Relaxed structures: Si0.5Ge0.40625Sn0.09375/Si0.5Ge0.5 on Si0.5Ge0.40625Sn0.09375(110)

Each layer is strained to the substrate's lattice, and an alloy is one quasirandom cell.

Bulk Si0.5Ge0.40625Sn0.09375, strained in its (110) plane (Si0.5Ge0.40625Sn0.09375), relaxed in r2SCAN+rVV10:
{"group": "Pm", "cell": {"a": 7.933, "b": 7.954, "c": 11.248, "beta": 90.0}, "sites": [["Ge", "1a", 0.1312, 0, 0.9982], ["Ge", "1a", 0.6368, 0, 0.4963], ["Ge", "1a", 0.8858, 0, 0.1293], ["Ge", "1b", 0.3773, 0.5, 0.121], ["Ge", "1b", 0.8765, 0.5, 0.6196], ["Ge", "2c", 0.1281, 0.2689, 0.3684], ["Ge", "2c", 0.6229, 0.2556, 0.3734], ["Ge", "2c", 0.8744, 0.2525, 0.7519], ["Ge", "2c", 0.8753, 0.2611, 0.2456], ["Si", "1a", 0.364, 0, 0.135], ["Si", "1a", 0.8646, 0, 0.6332], ["Si", "1b", 0.1214, 0.5, 0.9995], ["Si", "1b", 0.1302, 0.5, 0.5017], ["Si", "1b", 0.3728, 0.5, 0.6252], ["Si", "1b", 0.6196, 0.5, 0.502], ["Si", "1b", 0.6292, 0.5, 0.9993], ["Si", "1b", 0.8738, 0.5, 0.1165], ["Si", "2c", 0.1264, 0.2564, 0.8775], ["Si", "2c", 0.374, 0.2716, 0.759], ["Si", "2c", 0.3749, 0.2522, 0.2475], ["Si", "2c", 0.6228, 0.2694, 0.8722], ["Sn", "1a", 0.1141, 0, 0.4948], ["Sn", "1a", 0.3855, 0, 0.6402], ["Sn", "1a", 0.6191, 0, 0.9972]]}

Bulk Si0.5Ge0.5, strained in its (110) plane (Si0.5Ge0.5), relaxed in r2SCAN+rVV10:
{"group": "P2", "cell": {"a": 7.773, "b": 11.248, "c": 7.954, "beta": 90.0}, "sites": [["Ge", "1a", 0, 0.5002, 0], ["Ge", "1a", 0, 0.9955, 0], ["Ge", "1c", 0.5, 0.0008, 0], ["Ge", "1c", 0.5, 0.5057, 0], ["Ge", "2e", 0.004, 0.1221, 0.2539], ["Ge", "2e", 0.004, 0.6262, 0.7462], ["Ge", "2e", 0.252, 0.3769, 0.496], ["Ge", "2e", 0.2524, 0.3716, 0.0039], ["Ge", "2e", 0.2538, 0.7531, 0.2518], ["Ge", "2e", 0.2538, 0.2483, 0.7479], ["Si", "1b", 0, 0.5007, 0.5], ["Si", "1b", 0, 0.9959, 0.5], ["Si", "1d", 0.5, 0.0007, 0.5], ["Si", "1d", 0.5, 0.5056, 0.5], ["Si", "2e", 0.2519, 0.8767, 0.5037], ["Si", "2e", 0.2522, 0.8721, 0.9964], ["Si", "2e", 0.2539, 0.753, 0.7482], ["Si", "2e", 0.254, 0.2482, 0.2521], ["Si", "2e", 0.4964, 0.6266, 0.7462], ["Si", "2e", 0.4965, 0.1224, 0.2539]]}

A superlattice of the two layers (58 Ge, 64 Si and 6 Sn atoms), relaxed in r2SCAN:
128
Lattice="7.9535 0 0 0 11.248 0 0 0 31.4116" pbc="T T T"
Sn 0.003 5.544 0.904
Ge 0.001 0.007 0.986
Si 3.975 0.022 0.957
Ge 2.14 4.107 0.972
Ge 5.818 4.122 1.005
Si 3.977 5.636 1.022
Si 2.043 9.897 1.029
Si 5.91 9.884 0.999
Si 7.952 1.524 2.858
Ge 3.977 1.364 2.998
Si 2.007 2.787 2.961
Si 5.946 2.785 2.976
Si 3.975 7.02 2.953
Sn 0.002 7.201 3.047
Si 2.166 8.538 2.97
Si 5.789 8.537 2.955
Ge 2.033 4.204 4.927
Ge 5.921 4.204 4.937
Si 3.977 5.647 4.912
Si 2.144 9.804 4.944
Si 5.81 9.802 4.932
Sn 0 11.21 4.88
Si 3.977 11.235 4.992
Ge 0 5.589 5.053
Si 3.977 1.31 6.931
Ge 2.075 2.762 6.928
Ge 5.878 2.763 6.936
Ge 3.977 6.966 6.947
Si 0 7.115 6.875
Ge 2.007 8.451 6.936
Ge 5.947 8.451 6.928
Ge 0 1.448 7.003
Ge 2.138 4.136 8.938
Ge 5.815 4.137 8.947
Sn 0 5.57 8.874
Si 2.039 9.865 8.926
Si 5.915 9.865 8.919
Si 3.977 11.235 8.893
Si 3.977 5.637 8.955
Ge 0 11.222 8.955
Si 0 1.503 10.809
Ge 3.976 1.338 10.932
Si 2.007 2.764 10.888
Si 5.946 2.763 10.896
Si 3.977 7.032 10.87
Si 2.164 8.54 10.891
Si 5.789 8.54 10.882
Sn 0 7.206 11.043
Ge 2.038 4.19 12.838
Ge 5.915 4.189 12.848
Si 3.977 5.636 12.81
Sn 0 11.21 12.844
Si 2.141 9.8 12.87
Si 5.813 9.801 12.859
Ge 0 5.552 13.021
Si 3.977 11.243 12.96
Ge 3.978 6.945 14.845
Ge 1.993 8.4 14.829
Ge 5.961 8.4 14.815
Si 3.977 1.356 14.895
Ge 0.002 1.482 14.942
Ge 2.058 2.806 14.866
Ge 5.897 2.808 14.881
Si 7.952 7.026 14.888
Si 3.977 0.02 16.841
Ge 2.024 4.24 16.845
Si 3.977 5.625 16.849
Ge 0 5.651 16.835
Ge 2.019 9.848 16.84
Ge 5.936 9.861 16.809
Ge -0.001 0.024 16.89
Ge 5.93 4.228 16.877
Si 4.005 1.383 18.789
Si 7.925 1.434 18.825
Ge 2 2.773 18.818
Si 5.952 2.776 18.807
Ge 3.946 7.022 18.802
Ge 0.032 7.073 18.808
Si 2.005 8.461 18.81
Ge 5.95 8.457 18.823
Si 3.976 0 20.724
Si 5.933 4.196 20.696
Ge 0 5.556 20.72
Si 3.976 5.561 20.725
Si 2.02 9.88 20.695
Si 2.02 4.197 20.761
Si 5.932 9.881 20.761
Ge 0 11.244 20.75
Si 2.005 2.779 22.648
Ge 5.949 2.778 22.643
Ge 7.92 7.075 22.634
Ge 2.006 8.461 22.638
Si 5.945 8.464 22.645
Si 0.029 1.444 22.669
Si 3.947 1.388 22.653
Ge 4.009 7.011 22.657
Ge 0 0.057 24.628
Si 3.977 0.055 24.613
Ge 2.02 4.21 24.587
Ge 5.933 4.21 24.644
Ge 0 5.623 24.584
Si 3.977 5.622 24.621
Ge 5.932 9.878 24.599
Ge 2.022 9.879 24.653
Ge 0.033 7.063 26.537
Si 4.006 1.406 26.563
Si 7.924 1.452 26.582
Ge 2.001 2.794 26.601
Si 5.951 2.795 26.595
Ge 3.945 7.006 26.59
Si 2.004 8.453 26.596
Ge 5.951 8.45 26.604
Si 5.936 4.207 28.493
Ge 0 5.582 28.469
Si 3.976 5.571 28.534
Si 2.024 9.88 28.474
Si 5.927 9.882 28.539
Ge -0.001 11.244 28.497
Si 3.976 11.234 28.462
Si 2.017 4.207 28.558
Ge 7.92 7.164 30.324
Si 3.948 1.341 30.394
Si 0.029 1.412 30.439
Si 2.027 2.736 30.417
Ge 5.928 2.732 30.405
Ge 4.006 7.03 30.465
Ge 2.018 8.51 30.452
Si 5.932 8.512 30.462
